Relaxed structures from a DFT study of the Al adatom on Al-terminated C2/m CuAl(11-1)

They can include metastable forms and reference structures, such as a clean host or a free molecule. Learned potentials proposed many of the starting structures, and made any amorphous part.

The clean face (14 Al and 12 Cu atoms), relaxed in r2SCAN with the first 10 atoms held:
26
Lattice="6.3232 0 0 -1.3043 6.1904 0 0 0 23" pbc="T T F"
Al 2.56 5.586 6.5
Cu 4.694 4.09 6.608
Al 0.588 2.634 6.767
Al 3.333 2.197 7.592
Cu 5.551 0.741 7.75
Al 0.056 5.436 7.858
Cu 1.307 1.61 8.928
Cu 5.598 3.126 8.866
Al 3.817 4.706 8.928
Cu 3.34 0.095 8.989
Al 1.252 3.953 9.996
Al 5.605 1 10.239
Cu 3.346 2.5 10.159
Al 2.045 0.553 11.135
Cu 2.921 5.214 11.232
Al 5.114 3.811 11.296
Cu 4.305 1.426 12.264
Cu 4.998 6.141 12.378
Cu 0.705 4.652 12.631
Al 2.614 3.093 12.687
Al 0.159 2.323 13.406
Cu 2.129 0.828 13.701
Cu 4.739 4.026 13.835
Al 2.787 5.532 13.816
Al 4.206 1.825 14.818
Al 0.103 0.095 14.926

A slab (42 Al and 36 Cu atoms), relaxed in r2SCAN with the first 30 atoms held:
78
Lattice="11.3421 6.1904 0 -7.6274 6.1904 0 0 0 23" pbc="T T F"
Al -3.763 5.586 6.5
Al 2.561 5.586 6.5
Al 8.884 5.586 6.5
Cu -1.63 4.09 6.608
Cu 4.694 4.09 6.608
Cu 3.389 10.28 6.608
Al 0.588 2.634 6.767
Al -0.717 8.824 6.767
Al 5.607 8.824 6.767
Al 3.333 2.197 7.592
Al 2.029 8.388 7.592
Al 8.352 8.388 7.592
Cu -0.773 0.741 7.75
Cu -2.077 6.932 7.75
Cu 4.246 6.932 7.75
Al -6.267 5.436 7.858
Al 0.056 5.436 7.858
Al 6.38 5.436 7.858
Cu 1.307 1.61 8.928
Cu -0.726 3.126 8.866
Cu 5.598 3.126 8.866
Al -2.507 4.706 8.928
Al 3.816 4.706 8.928
Cu 0.003 7.801 8.928
Cu 6.326 7.801 8.928
Cu 4.293 9.316 8.866
Al 2.512 10.896 8.928
Cu -4.288 6.285 8.989
Cu 2.035 6.285 8.989
Cu 8.358 6.285 8.989
Al 1.248 3.954 9.999
Al -0.056 10.144 9.999
Al 6.267 10.144 9.999
Al -0.714 1.001 10.244
Cu -2.98 2.503 10.16
Cu 3.343 2.503 10.16
Al -2.019 7.191 10.244
Al 4.305 7.191 10.244
Cu 2.039 8.694 10.16
Al -5.582 6.742 11.141
Al 0.741 6.742 11.141
Al 7.064 6.742 11.141
Cu -3.401 5.209 11.23
Cu 2.922 5.209 11.23
Cu 9.245 5.209 11.23
Al -1.21 3.806 11.296
Al 5.113 3.806 11.296
Al 3.809 9.996 11.296
Cu -3.325 7.61 12.261
Cu 2.998 7.61 12.261
Cu 9.321 7.61 12.261
Cu -1.325 6.133 12.38
Cu 4.998 6.133 12.38
Cu 3.694 12.323 12.38
Cu -5.617 4.645 12.627
Cu 0.706 4.646 12.627
Cu 7.029 4.646 12.627
Al -3.706 3.089 12.693
Al 2.617 3.089 12.693
Al 1.313 9.28 12.693
Al 0.158 2.311 13.396
Al -1.147 8.502 13.396
Al 5.176 8.502 13.396
Cu -5.499 7.012 13.706
Cu 0.825 7.012 13.706
Cu 7.148 7.012 13.706
Cu -1.583 4.021 13.836
Cu 4.741 4.021 13.836
Al -3.534 5.527 13.813
Al 2.789 5.527 13.813
Al 9.113 5.527 13.813
Cu 3.436 10.211 13.836
Al -2.115 1.817 14.822
Al -3.419 8.007 14.822
Al 2.904 8.007 14.822
Al 0.103 0.095 14.934
Al -1.201 6.285 14.934
Al 5.122 6.285 14.934

A slab (43 Al and 36 Cu atoms), relaxed in r2SCAN with the first 30 atoms held:
79
Lattice="11.3421 6.1904 0 -7.6274 6.1904 0 0 0 23" pbc="T T F"
Al -3.763 5.586 6.5
Al 2.561 5.586 6.5
Al 8.884 5.586 6.5
Cu -1.63 4.09 6.608
Cu 4.694 4.09 6.608
Cu 3.389 10.28 6.608
Al 0.588 2.634 6.767
Al -0.717 8.824 6.767
Al 5.607 8.824 6.767
Al 3.333 2.197 7.592
Al 2.029 8.388 7.592
Al 8.352 8.388 7.592
Cu -0.773 0.741 7.75
Cu -2.077 6.932 7.75
Cu 4.246 6.932 7.75
Al -6.267 5.436 7.858
Al 0.056 5.436 7.858
Al 6.38 5.436 7.858
Cu 1.307 1.61 8.928
Cu -0.726 3.126 8.866
Cu 5.598 3.126 8.866
Al -2.507 4.706 8.928
Al 3.816 4.706 8.928
Cu 0.003 7.801 8.928
Cu 6.326 7.801 8.928
Cu 4.293 9.316 8.866
Al 2.512 10.896 8.928
Cu -4.288 6.285 8.989
Cu 2.035 6.285 8.989
Cu 8.358 6.285 8.989
Al 1.25 3.953 9.997
Al -0.04 10.138 10.008
Al 6.281 10.139 9.995
Cu 3.358 2.474 10.131
Al -0.722 1.015 10.229
Cu -2.973 2.484 10.165
Cu 2.053 8.691 10.165
Al -2.026 7.192 10.265
Al 4.282 7.218 10.27
Al -5.574 6.747 11.126
Al 7.066 6.736 11.144
Al 0.74 6.775 11.127
Al 5.125 3.838 11.218
Cu -3.415 5.239 11.246
Cu 9.25 5.217 11.245
Cu 2.928 5.266 11.21
Al -1.244 3.778 11.323
Al 3.833 9.999 11.27
Cu 9.333 7.599 12.279
Cu -3.338 7.655 12.299
Cu 3.717 12.348 12.336
Cu -1.341 6.086 12.389
Cu 5.005 6.149 12.389
Cu 3.043 7.75 12.395
Cu 0.713 4.634 12.484
Al 2.587 3.114 12.64
Cu -5.607 4.632 12.67
Cu 6.989 4.645 12.685
Al 1.268 9.276 12.678
Al -3.678 3.099 12.762
Al 0.181 2.327 13.427
Al -1.171 8.438 13.354
Al 5.174 8.424 13.503
Cu 4.7 3.892 13.636
Cu 0.759 6.96 13.613
Al 2.866 5.708 13.69
Cu -5.484 7.006 13.672
Cu 7.185 7.019 13.726
Cu 3.429 10.173 13.685
Al 9.108 5.483 13.838
Al -3.478 5.556 13.813
Cu -1.475 4.071 14.02
Al -2.062 1.779 14.834
Al -7.493 6.199 14.874
Al 5.436 5.85 14.952
Al -3.459 7.996 14.966
Al 0.805 4.802 15.116
Al -1.248 6.4 15.092
Al 3.356 4.174 15.785

A slab (43 Al and 36 Cu atoms), relaxed in r2SCAN with the first 30 atoms held:
79
Lattice="11.3421 6.1904 0 -7.6274 6.1904 0 0 0 23" pbc="T T F"
Al -3.763 5.586 6.5
Al 2.561 5.586 6.5
Al 8.884 5.586 6.5
Cu -1.63 4.09 6.608
Cu 4.694 4.09 6.608
Cu 3.389 10.28 6.608
Al 0.588 2.634 6.767
Al -0.717 8.824 6.767
Al 5.607 8.824 6.767
Al 3.333 2.197 7.592
Al 2.029 8.388 7.592
Al 8.352 8.388 7.592
Cu -0.773 0.741 7.75
Cu -2.077 6.932 7.75
Cu 4.246 6.932 7.75
Al -6.267 5.436 7.858
Al 0.056 5.436 7.858
Al 6.38 5.436 7.858
Cu 1.307 1.61 8.928
Cu -0.726 3.126 8.866
Cu 5.598 3.126 8.866
Al -2.507 4.706 8.928
Al 3.816 4.706 8.928
Cu 0.003 7.801 8.928
Cu 6.326 7.801 8.928
Cu 4.293 9.316 8.866
Al 2.512 10.896 8.928
Cu -4.288 6.285 8.989
Cu 2.035 6.285 8.989
Cu 8.358 6.285 8.989
Al 1.248 3.959 9.988
Al -0.051 10.143 9.994
Al 6.266 10.148 9.998
Cu 3.352 2.494 10.148
Al -0.726 1.01 10.242
Cu -2.983 2.507 10.163
Al 4.3 7.2 10.25
Cu 2.049 8.694 10.155
Al -1.998 7.175 10.267
Al -5.588 6.74 11.123
Al 7.073 6.746 11.138
Al 0.733 6.784 11.146
Cu -3.391 5.213 11.229
Cu 2.937 5.212 11.248
Cu 9.251 5.218 11.23
Al -1.237 3.8 11.313
Al 5.12 3.807 11.273
Al 3.803 9.994 11.301
Cu -3.339 7.603 12.245
Cu 2.982 7.59 12.277
Cu 9.327 7.624 12.276
Cu 5.008 6.141 12.387
Cu 3.697 12.342 12.383
Cu 0.731 4.647 12.489
Cu -1.321 6.113 12.481
Cu 7.03 4.641 12.606
Cu -5.613 4.653 12.598
Al -3.686 3.109 12.739
Al 2.618 3.084 12.652
Al 1.31 9.274 12.679
Al 0.133 2.354 13.421
Al -1.172 8.499 13.357
Al 5.183 8.519 13.373
Cu -5.536 7.037 13.685
Cu 0.795 7.017 13.733
Cu 7.14 7.008 13.698
Cu 4.754 4.037 13.805
Al 9.103 5.518 13.797
Al -3.57 5.557 13.804
Cu 3.443 10.236 13.825
Al 2.806 5.525 13.86
Cu -1.616 4.042 13.996
Al 2.938 8.045 14.816
Al -3.509 8.065 14.815
Al 0.076 0.111 14.944
Al -2.152 1.78 14.855
Al 0.525 4.772 15.034
Al 5.135 6.313 14.958
Al -1.395 6.452 15.127

A slab (43 Al and 36 Cu atoms), relaxed in r2SCAN with the first 30 atoms held:
79
Lattice="11.3421 6.1904 0 -7.6274 6.1904 0 0 0 23" pbc="T T F"
Al -3.763 5.586 6.5
Al 2.561 5.586 6.5
Al 8.884 5.586 6.5
Cu -1.63 4.09 6.608
Cu 4.694 4.09 6.608
Cu 3.389 10.28 6.608
Al 0.588 2.634 6.767
Al -0.717 8.824 6.767
Al 5.607 8.824 6.767
Al 3.333 2.197 7.592
Al 2.029 8.388 7.592
Al 8.352 8.388 7.592
Cu -0.773 0.741 7.75
Cu -2.077 6.932 7.75
Cu 4.246 6.932 7.75
Al -6.267 5.436 7.858
Al 0.056 5.436 7.858
Al 6.38 5.436 7.858
Cu 1.307 1.61 8.928
Cu -0.726 3.126 8.866
Cu 5.598 3.126 8.866
Al -2.507 4.706 8.928
Al 3.816 4.706 8.928
Cu 0.003 7.801 8.928
Cu 6.326 7.801 8.928
Cu 4.293 9.316 8.866
Al 2.512 10.896 8.928
Cu -4.288 6.285 8.989
Cu 2.035 6.285 8.989
Cu 8.358 6.285 8.989
Al 1.253 3.949 9.993
Al -0.054 10.144 10.004
Al 6.275 10.146 9.991
Cu -2.978 2.5 10.151
Cu 3.351 2.497 10.162
Al 4.301 7.193 10.241
Cu 2.041 8.687 10.151
Al -0.71 1 10.251
Al -2.032 7.201 10.255
Al -5.595 6.731 11.104
Al 0.745 6.727 11.127
Al 7.055 6.744 11.132
Cu 2.924 5.209 11.224
Cu 9.255 5.209 11.241
Al -1.211 3.797 11.289
Al 5.118 3.804 11.286
Cu -3.41 5.234 11.252
Al 3.807 9.993 11.285
Cu 9.294 7.608 12.239
Cu -3.303 7.64 12.328
Cu 2.993 7.607 12.26
Cu -1.311 6.123 12.358
Cu 4.999 6.133 12.372
Cu 3.682 12.32 12.421
Cu -5.619 4.633 12.606
Cu 0.697 4.633 12.634
Cu 7.025 4.64 12.622
Al -3.706 3.098 12.697
Al 2.604 3.09 12.669
Al 1.303 9.271 12.673
Al 0.138 2.284 13.403
Al -1.141 8.496 13.425
Al 5.174 8.496 13.388
Cu -5.514 6.997 13.591
Cu 0.832 7.009 13.689
Cu 7.144 7.011 13.696
Cu -1.588 4.012 13.829
Cu 4.744 4.017 13.802
Al 2.787 5.514 13.809
Al 9.095 5.52 13.812
Al -3.523 5.559 13.825
Cu 3.414 10.188 13.806
Al -2.139 1.818 14.809
Al 2.905 7.992 14.817
Al -1.171 6.256 14.912
Al 5.126 6.271 14.925
Al 0.039 0.026 15.018
Al -3.368 8.081 14.961
Al -5.469 7.155 16.078

A slab (43 Al and 36 Cu atoms), relaxed in r2SCAN with the first 30 atoms held:
79
Lattice="11.3421 6.1904 0 -7.6274 6.1904 0 0 0 23" pbc="T T F"
Al -3.763 5.586 6.5
Al 2.561 5.586 6.5
Al 8.884 5.586 6.5
Cu -1.63 4.09 6.608
Cu 4.694 4.09 6.608
Cu 3.389 10.28 6.608
Al 0.588 2.634 6.767
Al -0.717 8.824 6.767
Al 5.607 8.824 6.767
Al 3.333 2.197 7.592
Al 2.029 8.388 7.592
Al 8.352 8.388 7.592
Cu -0.773 0.741 7.75
Cu -2.077 6.932 7.75
Cu 4.246 6.932 7.75
Al -6.267 5.436 7.858
Al 0.056 5.436 7.858
Al 6.38 5.436 7.858
Cu 1.307 1.61 8.928
Cu -0.726 3.126 8.866
Cu 5.598 3.126 8.866
Al -2.507 4.706 8.928
Al 3.816 4.706 8.928
Cu 0.003 7.801 8.928
Cu 6.326 7.801 8.928
Cu 4.293 9.316 8.866
Al 2.512 10.896 8.928
Cu -4.288 6.285 8.989
Cu 2.035 6.285 8.989
Cu 8.358 6.285 8.989
Al 1.261 3.96 9.968
Al -0.053 10.14 10.006
Al 6.278 10.152 9.996
Cu 3.374 2.465 10.129
Al -0.707 1 10.25
Cu -2.979 2.49 10.159
Cu 2.054 8.694 10.163
Al -2.038 7.198 10.264
Al 4.315 7.199 10.251
Al 7.056 6.733 11.145
Al 0.727 6.771 11.133
Cu -3.41 5.24 11.244
Cu 9.251 5.225 11.229
Cu 2.901 5.276 11.22
Al -5.567 6.737 11.153
Al -1.215 3.799 11.281
Al 5.116 3.811 11.291
Al 3.822 10.016 11.301
Cu 3.02 7.625 12.289
Cu 9.33 7.619 12.278
Al 2.581 3.1 12.417
Cu -1.319 6.119 12.374
Cu 4.986 6.098 12.394
Cu -3.291 7.661 12.377
Cu 3.708 12.338 12.397
Cu 7.022 4.636 12.637
Cu 0.688 4.652 12.598
Al -3.713 3.092 12.682
Cu -5.613 4.668 12.669
Al 1.312 9.281 12.667
Al 0.179 2.302 13.396
Al -1.113 8.473 13.416
Al 5.194 8.489 13.417
Cu 0.859 7.02 13.674
Cu 7.166 7.006 13.699
Cu 4.682 3.893 13.838
Cu -1.579 3.975 13.809
Al -3.492 5.517 13.816
Al 2.777 5.482 13.839
Al 9.107 5.506 13.81
Cu -5.441 7.072 13.776
Cu 3.433 10.183 13.833
Al -2.097 1.794 14.843
Al 2.929 7.973 14.847
Al 0.098 0.056 14.936
Al -1.083 6.171 14.941
Al 5.166 6.213 14.913
Al 2.329 3.139 15.117
Al -3.184 7.85 15.079

A slab (43 Al and 36 Cu atoms), relaxed in r2SCAN with the first 30 atoms held:
79
Lattice="11.3421 6.1904 0 -7.6274 6.1904 0 0 0 23" pbc="T T F"
Al -3.763 5.586 6.5
Al 2.561 5.586 6.5
Al 8.884 5.586 6.5
Cu -1.63 4.09 6.608
Cu 4.694 4.09 6.608
Cu 3.389 10.28 6.608
Al 0.588 2.634 6.767
Al -0.717 8.824 6.767
Al 5.607 8.824 6.767
Al 3.333 2.197 7.592
Al 2.029 8.388 7.592
Al 8.352 8.388 7.592
Cu -0.773 0.741 7.75
Cu -2.077 6.932 7.75
Cu 4.246 6.932 7.75
Al -6.267 5.436 7.858
Al 0.056 5.436 7.858
Al 6.38 5.436 7.858
Cu 1.307 1.61 8.928
Cu -0.726 3.126 8.866
Cu 5.598 3.126 8.866
Al -2.507 4.706 8.928
Al 3.816 4.706 8.928
Cu 0.003 7.801 8.928
Cu 6.326 7.801 8.928
Cu 4.293 9.316 8.866
Al 2.512 10.896 8.928
Cu -4.288 6.285 8.989
Cu 2.035 6.285 8.989
Cu 8.358 6.285 8.989
Al 1.253 3.955 9.997
Al 6.273 10.146 10.007
Al -0.038 10.151 9.971
Cu -2.974 2.493 10.148
Al -0.711 1 10.243
Cu 3.347 2.494 10.161
Al 4.315 7.186 10.25
Cu 2.045 8.689 10.151
Al -2.041 7.198 10.251
Al -5.576 6.738 11.138
Al 0.735 6.746 11.132
Al 7.062 6.75 11.139
Al 5.141 3.831 11.227
Cu 2.932 5.214 11.245
Cu 9.252 5.216 11.225
Al -1.216 3.8 11.292
Cu -3.41 5.239 11.252
Al 3.809 9.993 11.297
Cu 2.984 7.617 12.244
Cu 9.322 7.615 12.258
Cu -3.307 7.653 12.334
Cu -1.322 6.125 12.36
Cu 4.998 6.155 12.424
Cu 3.696 12.322 12.379
Al 2.581 3.085 12.642
Cu -5.624 4.643 12.641
Cu 7.046 4.647 12.593
Cu 0.698 4.652 12.618
Al -3.714 3.09 12.678
Al 1.309 9.28 12.688
Al 0.151 2.318 13.41
Al -1.147 8.491 13.417
Al 5.175 8.486 13.445
Cu 4.744 3.977 13.656
Cu -5.505 7.014 13.692
Cu 0.816 7.012 13.697
Cu 7.159 7.015 13.688
Cu -1.594 4.026 13.828
Al -3.541 5.533 13.821
Al 2.794 5.534 13.815
Al 9.111 5.526 13.804
Cu 3.435 10.202 13.834
Al -2.12 1.82 14.814
Al 2.888 8.002 14.807
Al 0.101 0.087 14.925
Al -1.213 6.276 14.922
Al -3.468 7.986 14.946
Al 5.221 6.247 15.028
Al 4.15 4.145 16.05

A slab (43 Al and 36 Cu atoms), relaxed in r2SCAN with the first 30 atoms held:
79
Lattice="11.3421 6.1904 0 -7.6274 6.1904 0 0 0 23" pbc="T T F"
Al -3.763 5.586 6.5
Al 2.561 5.586 6.5
Al 8.884 5.586 6.5
Cu -1.63 4.09 6.608
Cu 4.694 4.09 6.608
Cu 3.389 10.28 6.608
Al 0.588 2.634 6.767
Al -0.717 8.824 6.767
Al 5.607 8.824 6.767
Al 3.333 2.197 7.592
Al 2.029 8.388 7.592
Al 8.352 8.388 7.592
Cu -0.773 0.741 7.75
Cu -2.077 6.932 7.75
Cu 4.246 6.932 7.75
Al -6.267 5.436 7.858
Al 0.056 5.436 7.858
Al 6.38 5.436 7.858
Cu 1.307 1.61 8.928
Cu -0.726 3.126 8.866
Cu 5.598 3.126 8.866
Al -2.507 4.706 8.928
Al 3.816 4.706 8.928
Cu 0.003 7.801 8.928
Cu 6.326 7.801 8.928
Cu 4.293 9.316 8.866
Al 2.512 10.896 8.928
Cu -4.288 6.285 8.989
Cu 2.035 6.285 8.989
Cu 8.358 6.285 8.989
Al 1.261 3.958 9.965
Al 6.266 10.148 10.004
Al -0.055 10.152 10.017
Cu -2.983 2.492 10.141
Cu 3.367 2.484 10.136
Al 4.312 7.204 10.249
Cu 2.041 8.696 10.16
Al -0.74 1.02 10.263
Al -1.97 7.156 10.275
Al -5.597 6.75 11.115
Al 7.06 6.737 11.124
Al 0.718 6.758 11.124
Cu 2.95 5.232 11.201
Al -1.236 3.845 11.258
Al 5.117 3.769 11.317
Cu -3.393 5.246 11.25
Cu 9.249 5.251 11.263
Al 3.791 10.003 11.308
Cu -3.302 7.594 12.236
Cu 2.971 7.585 12.255
Cu 9.311 7.662 12.338
Cu 0.767 4.64 12.447
Cu 4.994 6.118 12.39
Cu 3.695 12.327 12.398
Al -3.79 3.08 12.604
Al 2.656 3.088 12.617
Cu 7.018 4.613 12.607
Cu -5.619 4.665 12.588
Cu -1.298 6.098 12.605
Al 1.309 9.294 12.723
Al 0.174 2.338 13.195
Al 5.121 8.537 13.353
Al -1.18 8.45 13.526
Cu -5.518 6.993 13.656
Cu 0.872 7.045 13.669
Cu 7.028 6.964 13.661
Cu -1.72 3.829 13.787
Al 2.775 5.506 13.814
Al 9.058 5.549 13.822
Al -3.487 5.554 13.839
Cu 4.765 4.048 13.89
Cu 3.44 10.308 13.893
Al -3.612 8.118 14.781
Al 2.895 8.064 14.815
Al 0.047 5.135 14.852
Al 8.755 8.008 14.939
Al -0.024 0.311 14.954
Al 5.043 6.365 14.97
Al -0.411 2.809 15.89
